Relaxed structures: P4/mmm CoPt(101) on Fm-3m PbPo(111)

3 cells of CoPt(101) on 2 of PbPo(111), with [10-1] along [1-10]; the film is strained by +2.6% and +1.4% in the plane and −2.2% along its normal. The learned potential PET-MAD placed the film on the substrate, for up to three pairs of terminations. DFT then relaxed up to 6 Å on each side of the interface, with the rest of the substrate held and the rest of the film rigid, and the same atoms of each slab alone.

The interface (18 Co, 12 Pb, 12 Po and 18 Pt atoms), relaxed in r2SCAN+rVV10:
60
Lattice="-2.3456 4.0626 0 -7.0367 -4.0626 0 0 0 48" pbc="T T F"
Pb -2.402 4.026 6.949
Po -7.033 -1.356 8.478
Po -2.377 -1.361 8.463
Pb -2.432 1.31 10.239
Pb -7.075 1.331 10.704
Po -4.691 0 12.39
Po 0 0 12.39
Pb -7.037 -1.354 14.305
Pb -2.346 -1.354 14.305
Po -4.691 -2.708 16.221
Po -2.346 1.354 16.221
Pb -4.691 0 18.136
Pb 0 0 18.136
Po -7.037 -1.354 20.051
Po -2.346 -1.354 20.051
Pb -4.691 -2.708 21.966
Pb -2.346 1.354 21.966
Po -4.691 0 23.881
Po 0 0 23.881
Pb -6.981 -1.375 25.675
Pb -2.36 -1.334 25.834
Po -5.203 -3.003 27.879
Pb -4.498 0.146 28.037
Po -2.013 2.011 28.151
Pt -5.955 -2.102 30.438
Pt -1.252 0.574 30.421
Co -8.233 -0.775 30.484
Pt -3.614 -0.737 30.47
Co -5.931 0.578 30.501
Co -3.63 1.908 30.477
Co -7.464 -2.169 32.557
Co -5.151 -0.82 32.58
Pt -7.482 0.546 32.597
Co -2.782 0.542 32.576
Pt -5.137 1.914 32.587
Pt -2.798 3.276 32.565
Co -6.685 -3.534 34.712
Co -4.337 -2.182 34.719
Pt -6.686 -0.829 34.718
Co -1.989 -0.822 34.703
Pt -4.334 0.526 34.707
Pt -2 1.893 34.707
Pt -5.885 -2.206 36.849
Co -8.23 -0.852 36.849
Pt -3.539 -0.852 36.849
Co -5.885 0.502 36.849
Pt -1.194 0.502 36.849
Co -3.539 1.856 36.849
Co -7.43 -2.239 38.971
Co -5.084 -0.885 38.971
Pt -7.43 0.47 38.971
Co -2.738 0.47 38.971
Pt -5.084 1.824 38.971
Pt -2.738 3.178 38.971
Co -6.629 -3.626 41.092
Co -4.283 -2.272 41.092
Pt -6.629 -0.917 41.092
Co -1.938 -0.917 41.092
Pt -4.283 0.437 41.092
Pt -1.938 1.791 41.092

The strained slab of P4/mmm CoPt(101) alone (18 Co and 18 Pt atoms), relaxed in r2SCAN+rVV10:
36
Lattice="-2.3456 4.0626 0 -7.0367 -4.0626 0 0 0 24" pbc="T T F"
Pt -5.968 -2.087 6.656
Co -8.253 -0.807 6.735
Pt -3.623 -0.733 6.656
Co -5.908 0.547 6.735
Pt -1.277 0.622 6.656
Co -3.562 1.901 6.735
Co -7.48 -2.207 8.784
Co -5.135 -0.852 8.784
Pt -7.497 0.538 8.801
Co -2.789 0.502 8.784
Pt -5.151 1.892 8.801
Pt -2.805 3.246 8.801
Co -6.688 -3.558 10.928
Co -4.342 -2.203 10.928
Pt -6.688 -0.836 10.927
Co -1.997 -0.849 10.928
Pt -4.342 0.518 10.927
Pt -1.997 1.872 10.927
Pt -5.884 -2.223 13.061
Co -8.229 -0.868 13.061
Pt -3.538 -0.868 13.061
Co -5.884 0.486 13.061
Pt -1.193 0.486 13.061
Co -3.538 1.84 13.061
Co -7.429 -2.255 15.182
Co -5.083 -0.901 15.182
Pt -7.429 0.453 15.182
Co -2.737 0.453 15.182
Pt -5.083 1.808 15.182
Pt -2.737 3.162 15.182
Co -6.628 -3.642 17.303
Co -4.282 -2.288 17.303
Pt -6.628 -0.934 17.303
Co -1.937 -0.934 17.303
Pt -4.282 0.421 17.303
Pt -1.937 1.775 17.303
